Crystal record: Ba2ZnP2 (Cmc21)

Ba2ZnP2 was derived from Ba2MgP2 (Cmc21; itself a constructed crystal) by replacing Mg by Cu, then replacing Cu by Zn.

How was it computed?
VASP relaxed the cell in r2SCAN, with PBE PAW potentials (P, Zn, Ba_sv_GW), a 520 eV cutoff, Gaussian smearing of 0.1 eV. That geometry also served for the hybrid HSE06 (VASP). A copy was also relaxed with PBEsol (VASP) and the machine-learned potential PET-OMAD-S.

Computing times, on virtual CPUs of a shared Intel Xeon server
Method | k-points | One run
r2SCAN (VASP) | 8×4×8 | not given
r2SCAN (GPAW) | 8×4×8 | 26 min on 8 CPUs
PBEsol (VASP) | 8×4×8 | not given
HSE06 (VASP) | 4×2×4 | not given
PET-OMAD-S | n/a | under 1 s on 1 CPU
One run is the wall time to compute the 10-atom cell from scratch, at fixed geometry with those k-points, plus any analysis of its bands, orbitals and charges, which differs between methods.

The formation energy's elemental references include orthorhombic P.

Where are the atoms?
{"space_group": "Cmc21 (No. 36)", "abc_angstrom": [4.278, 18.049, 7.796], "angles": [90, 90, 90], "sites": [["Zn", "4a", 0, 0.6186, 0.3902], ["P", "4a", 0, 0.1596, 0.2704], ["P", "4a", 0, 0.4245, 0.1795], ["Ba", "4a", 0, 0.0301, 0.9851], ["Ba", "4a", 0, 0.2095, 0.6707]]}

What is known of its stability?
At 0 K, PET-OMAD-S finds no imaginary vibration in a supercell of 80 atoms.

What does the calculation predict?
Band gap (eV): r2SCAN gives 0.30, HSE06 gives 0.68, PBEsol gives 0.15
Formation energy (eV/atom): r2SCAN gives −1.076, PBEsol gives −0.912, PET-OMAD-S gives −0.889
Volume per atom (Å³): r2SCAN gives 30.10, PBEsol gives 28.59, PET-OMAD-S gives 28.92
Bulk modulus (GPa): PET-OMAD-S gives 36
Harmonic-mean electron mass (m_e): r2SCAN gives 0.511
Harmonic-mean hole mass (m_e): r2SCAN gives 0.36

In r2SCAN the gap is indirect; the valence edge is mainly P p; the conduction edge is mainly Zn p and Ba d.